Relaxed structures: Ag2HfCl6

Sheets with different numbers of (0001) layers were taken from layered Ag2HfCl6, stacked as in the bulk. Each sheet stands free in vacuum, and its atoms and in-plane lattice relaxed.

Ag2HfCl6 (P-31m), relaxed in rVV10 (our DFT code):
{"group": "P-31m", "cell": {"a": 6.746, "c": 5.839}, "sites": [["Ag", "2c", "1/3", "2/3", 0], ["Cl", "6k", 0, 0.2995, 0.2506], ["Hf", "1a", 0, 0, 0]]}

Ag2HfCl6 (P-31m), relaxed in r2SCAN+D3(BJ) (our DFT code):
{"group": "P-31m", "cell": {"a": 6.669, "c": 5.907}, "sites": [["Ag", "2c", "1/3", "2/3", 0], ["Cl", "6k", 0, 0.2999, 0.2443], ["Hf", "1a", 0, 0, 0]]}

Ag2HfCl6 (P-31m), relaxed in r2SCAN+rVV10 (our DFT code):
{"group": "P-31m", "cell": {"a": 6.65, "c": 5.89}, "sites": [["Ag", "2c", "1/3", "2/3", 0], ["Cl", "6k", 0, 0.3003, 0.2456], ["Hf", "1a", 0, 0, 0]]}

A sheet of Ag2HfCl6 (P-31m), 1 layer, relaxed in HSE06+D3 (VASP):
9
Lattice="6.7559 0 0 -3.378 5.8508 0 0 0 15.927" pbc="T T F"
Cl 1.993 0 6.528
Cl -0.996 1.726 6.528
Cl 2.382 4.125 6.528
Hf 0 0 7.964
Ag 3.378 1.95 7.964
Ag 0 3.901 7.964
Cl 4.763 0 9.399
Cl 0.996 1.726 9.399
Cl -2.382 4.125 9.399

A sheet of Ag2HfCl6 (P-31m), 1 layer, relaxed in rVV10 (our DFT code):
9
Lattice="6.7544 0 0 -3.3772 5.8495 0 0 0 15.927" pbc="T T F"
Cl 2.015 0 6.495
Cl -1.007 1.745 6.495
Cl 2.37 4.104 6.495
Hf 0 0 7.964
Ag 3.377 1.95 7.964
Ag 0 3.9 7.964
Cl 4.739 0 9.432
Cl 1.007 1.745 9.432
Cl -2.37 4.104 9.432

A sheet of Ag2HfCl6 (P-31m), 1 layer, relaxed in r2SCAN+D3(BJ) (our DFT code):
9
Lattice="6.6807 0 0 -3.3404 5.7857 0 0 0 15.927" pbc="T T F"
Cl 1.997 0 6.515
Cl -0.999 1.73 6.515
Cl 2.342 4.056 6.515
Hf 0 0 7.964
Ag 3.34 1.929 7.964
Ag 0 3.857 7.964
Cl 4.684 0 9.412
Cl 0.999 1.73 9.412
Cl -2.342 4.056 9.412

A sheet of Ag2HfCl6 (P-31m), 1 layer, relaxed in r2SCAN+rVV10 (our DFT code):
9
Lattice="6.6586 0 0 -3.3293 5.7665 0 0 0 15.927" pbc="T T F"
Cl 1.994 0 6.513
Cl -0.997 1.727 6.513
Cl 2.332 4.04 6.513
Hf 0 0 7.964
Ag 3.329 1.922 7.964
Ag 0 3.844 7.964
Cl 4.665 0 9.414
Cl 0.997 1.727 9.414
Cl -2.332 4.04 9.414

A sheet of Ag2HfCl6 (P-31m), 2 layers, relaxed in HSE06+D3 (VASP):
18
Lattice="6.7519 0 0 -3.3759 5.8473 0 0 0 21.7664" pbc="T T F"
Cl 2 0 6.415
Cl -1 1.732 6.415
Cl 2.376 4.115 6.415
Hf 0 0 7.821
Ag 3.376 1.949 7.92
Ag 0 3.898 7.92
Cl 4.764 0 9.282
Cl 0.994 1.722 9.282
Cl -2.382 4.126 9.282
Cl 1.988 0 12.485
Cl -0.994 1.722 12.485
Cl 2.382 4.126 12.485
Ag 3.376 1.949 13.846
Ag 0 3.898 13.846
Hf 0 0 13.945
Cl 4.752 0 15.352
Cl 1 1.732 15.352
Cl -2.376 4.115 15.352

A sheet of Ag2HfCl6 (P-31m), 2 layers, relaxed in rVV10 (our DFT code):
18
Lattice="6.7493 0 0 -3.3747 5.8451 0 0 0 21.7664" pbc="T T F"
Cl 2.017 0 6.482
Cl -1.009 1.747 6.482
Cl 2.366 4.098 6.482
Hf 0 0 7.94
Ag 3.375 1.948 7.979
Ag 0 3.897 7.979
Cl 4.732 0 9.416
Cl 1.009 1.747 9.416
Cl -2.366 4.098 9.416
Cl 2.017 0 12.35
Cl -1.009 1.747 12.35
Cl 2.366 4.098 12.35
Hf 0 0 13.826
Ag 3.375 1.948 13.788
Ag 0 3.897 13.788
Cl 4.732 0 15.284
Cl 1.009 1.747 15.284
Cl -2.366 4.098 15.284

A sheet of Ag2HfCl6 (P-31m), 2 layers, relaxed in r2SCAN+D3(BJ) (our DFT code):
18
Lattice="6.6748 0 0 -3.3374 5.7806 0 0 0 21.7664" pbc="T T F"
Cl 2 0 6.475
Cl -1 1.732 6.475
Cl 2.337 4.048 6.475
Hf 0 0 7.91
Ag 3.337 1.927 7.954
Ag 0 3.854 7.954
Cl 4.678 0 9.367
Cl 0.998 1.729 9.367
Cl -2.339 4.052 9.367
Cl 1.996 0 12.4
Cl -0.998 1.729 12.4
Cl 2.339 4.052 12.4
Ag 3.337 1.927 13.812
Ag 0 3.854 13.812
Hf 0 0 13.856
Cl 4.674 0 15.292
Cl 1 1.732 15.292
Cl -2.337 4.048 15.292

A sheet of Ag2HfCl6 (P-31m), 2 layers, relaxed in r2SCAN+rVV10 (our DFT code):
18
Lattice="6.6538 0 0 -3.3269 5.7623 0 0 0 21.7664" pbc="T T F"
Cl 1.994 0 6.477
Cl -0.997 1.727 6.477
Cl 2.33 4.035 6.477
Hf 0 0 7.923
Ag 3.327 1.921 7.942
Ag 0 3.842 7.942
Cl 4.658 0 9.375
Cl 0.998 1.728 9.375
Cl -2.329 4.034 9.375
Cl 1.996 0 12.391
Cl -0.998 1.728 12.391
Cl 2.329 4.034 12.391
Hf 0 0 13.843
Ag 3.327 1.921 13.825
Ag 0 3.842 13.825
Cl 4.66 0 15.289
Cl 0.997 1.727 15.289
Cl -2.33 4.035 15.289

A sheet of Ag2HfCl6 (P-31m), 3 layers, relaxed in rVV10 (our DFT code):
27
Lattice="6.7469 0 0 -3.3734 5.843 0 0 0 27.6058" pbc="T T F"
Cl 2.016 0 6.467
Cl -1.008 1.746 6.467
Cl 2.365 4.097 6.467
Hf 0 0 7.927
Ag 3.373 1.948 7.963
Ag 0 3.895 7.963
Cl 4.73 0 9.403
Cl 1.008 1.746 9.403
Cl -2.365 4.097 9.403
Cl 2.02 0 12.338
Cl -1.01 1.749 12.338
Cl 2.363 4.094 12.338
Hf 0 0 13.803
Ag 3.373 1.948 13.803
Ag 0 3.895 13.803
Cl 4.727 0 15.268
Cl 1.01 1.749 15.268
Cl -2.363 4.094 15.268
Cl 2.017 0 18.202
Cl -1.008 1.746 18.202
Cl 2.365 4.097 18.202
Ag 3.373 1.948 19.643
Ag 0 3.895 19.643
Hf 0 0 19.679
Cl 4.73 0 21.139
Cl 1.008 1.746 21.139
Cl -2.365 4.097 21.139

A sheet of Ag2HfCl6 (P-31m), 3 layers, relaxed in r2SCAN+D3(BJ) (our DFT code):
27
Lattice="6.6727 0 0 -3.3364 5.7788 0 0 0 27.6058" pbc="T T F"
Cl 2.001 0 6.453
Cl -1 1.733 6.453
Cl 2.336 4.046 6.453
Hf 0 0 7.887
Ag 3.336 1.926 7.934
Ag 0 3.853 7.934
Cl 4.677 0 9.344
Cl 0.998 1.729 9.344
Cl -2.338 4.05 9.344
Cl 2.001 0 12.362
Cl -1.001 1.733 12.362
Cl 2.336 4.046 12.362
Hf 0 0 13.803
Ag 3.336 1.926 13.803
Ag 0 3.853 13.803
Cl 4.672 0 15.244
Cl 1.001 1.733 15.244
Cl -2.336 4.046 15.244
Cl 1.996 0 18.262
Cl -0.998 1.729 18.262
Cl 2.338 4.05 18.262
Hf 0 0 19.718
Ag 3.336 1.926 19.672
Ag 0 3.853 19.672
Cl 4.672 0 21.153
Cl 1 1.733 21.153
Cl -2.336 4.046 21.153

A sheet of Ag2HfCl6 (P-31m), 3 layers, relaxed in r2SCAN+rVV10 (our DFT code):
27
Lattice="6.6476 0 0 -3.3238 5.757 0 0 0 27.6058" pbc="T T F"
Cl 1.993 0 6.422
Cl -0.996 1.726 6.422
Cl 2.328 4.031 6.422
Hf 0 0 7.872
Ag 3.324 1.919 7.885
Ag 0 3.838 7.885
Cl 4.652 0 9.324
Cl 0.998 1.728 9.324
Cl -2.326 4.029 9.324
Cl 1.996 0 12.354
Cl -0.998 1.728 12.354
Cl 2.326 4.028 12.354
Hf 0 0 13.803
Ag 3.324 1.919 13.803
Ag 0 3.838 13.803
Cl 4.652 0 15.252
Cl 0.998 1.728 15.252
Cl -2.326 4.028 15.252
Cl 1.995 0 18.281
Cl -0.998 1.728 18.281
Cl 2.326 4.029 18.281
Hf 0 0 19.734
Ag 3.324 1.919 19.721
Ag 0 3.838 19.721
Cl 4.655 0 21.184
Cl 0.996 1.726 21.184
Cl -2.328 4.031 21.184

A sheet of Ag2HfCl6 (P-31m), 4 layers, relaxed in rVV10 (our DFT code):
36
Lattice="6.7462 0 0 -3.3731 5.8424 0 0 0 33.4451" pbc="T T F"
Cl 2.017 0 6.461
Cl -1.008 1.746 6.461
Cl 2.365 4.096 6.461
Hf 0 0 7.921
Ag 3.373 1.947 7.958
Ag 0 3.895 7.958
Cl 4.73 0 9.398
Cl 1.008 1.746 9.398
Cl -2.365 4.096 9.398
Cl 2.02 0 12.33
Cl -1.01 1.749 12.33
Cl 2.363 4.093 12.33
Hf 0 0 13.794
Ag 3.373 1.947 13.795
Ag 0 3.895 13.795
Cl 4.726 0 15.259
Cl 1.01 1.749 15.259
Cl -2.363 4.093 15.259
Cl 2.02 0 18.186
Cl -1.01 1.749 18.186
Cl 2.363 4.093 18.186
Hf 0 0 19.651
Ag 3.373 1.947 19.65
Ag 0 3.895 19.65
Cl 4.726 0 21.116
Cl 1.01 1.749 21.116
Cl -2.363 4.093 21.116
Cl 2.016 0 24.047
Cl -1.008 1.746 24.047
Cl 2.365 4.096 24.047
Hf 0 0 25.525
Ag 3.373 1.947 25.487
Ag 0 3.895 25.487
Cl 4.73 0 26.984
Cl 1.008 1.746 26.984
Cl -2.365 4.096 26.984

A sheet of Ag2HfCl6 (P-31m), 4 layers, relaxed in r2SCAN+D3(BJ) (our DFT code):
36
Lattice="6.6722 0 0 -3.3361 5.7783 0 0 0 33.4451" pbc="T T F"
Cl 2.001 0 6.443
Cl -1 1.733 6.443
Cl 2.336 4.046 6.443
Hf 0 0 7.877
Ag 3.336 1.926 7.925
Ag 0 3.852 7.925
Cl 4.676 0 9.334
Cl 0.998 1.729 9.334
Cl -2.338 4.05 9.334
Cl 2.002 0 12.344
Cl -1.001 1.734 12.344
Cl 2.335 4.045 12.344
Hf 0 0 13.783
Ag 3.336 1.926 13.787
Ag 0 3.852 13.787
Cl 4.671 0 15.225
Cl 1 1.733 15.225
Cl -2.336 4.045 15.225
Cl 2.001 0 18.221
Cl -1 1.733 18.221
Cl 2.336 4.045 18.221
Hf 0 0 19.662
Ag 3.336 1.926 19.658
Ag 0 3.852 19.658
Cl 4.67 0 21.102
Cl 1.001 1.734 21.102
Cl -2.335 4.045 21.102
Cl 1.996 0 24.111
Cl -0.998 1.729 24.111
Cl 2.338 4.05 24.111
Ag 3.336 1.926 25.52
Ag 0 3.852 25.52
Hf 0 0 25.568
Cl 4.671 0 27.002
Cl 1 1.733 27.002
Cl -2.336 4.046 27.002

A sheet of Ag2HfCl6 (P-31m), 4 layers, relaxed in r2SCAN+rVV10 (our DFT code):
36
Lattice="6.6434 0 0 -3.3217 5.7533 0 0 0 33.4451" pbc="T T F"
Cl 1.991 0 6.355
Cl -0.996 1.724 6.355
Cl 2.326 4.029 6.355
Hf 0 0 7.808
Ag 3.322 1.918 7.813
Ag 0 3.836 7.813
Cl 4.648 0 9.259
Cl 0.998 1.728 9.259
Cl -2.324 4.026 9.259
Cl 1.994 0 12.298
Cl -0.997 1.727 12.298
Cl 2.324 4.026 12.298
Hf 0 0 13.749
Ag 3.322 1.918 13.746
Ag 0 3.836 13.746
Cl 4.648 0 15.199
Cl 0.997 1.728 15.199
Cl -2.324 4.026 15.199
Cl 1.995 0 18.246
Cl -0.997 1.728 18.246
Cl 2.324 4.026 18.246
Hf 0 0 19.696
Ag 3.322 1.918 19.699
Ag 0 3.836 19.699
Cl 4.649 0 21.147
Cl 0.997 1.727 21.147
Cl -2.324 4.026 21.147
Cl 1.995 0 24.186
Cl -0.998 1.728 24.186
Cl 2.324 4.026 24.186
Hf 0 0 25.637
Ag 3.322 1.918 25.632
Ag 0 3.836 25.632
Cl 4.652 0 27.09
Cl 0.996 1.724 27.09
Cl -2.326 4.029 27.09
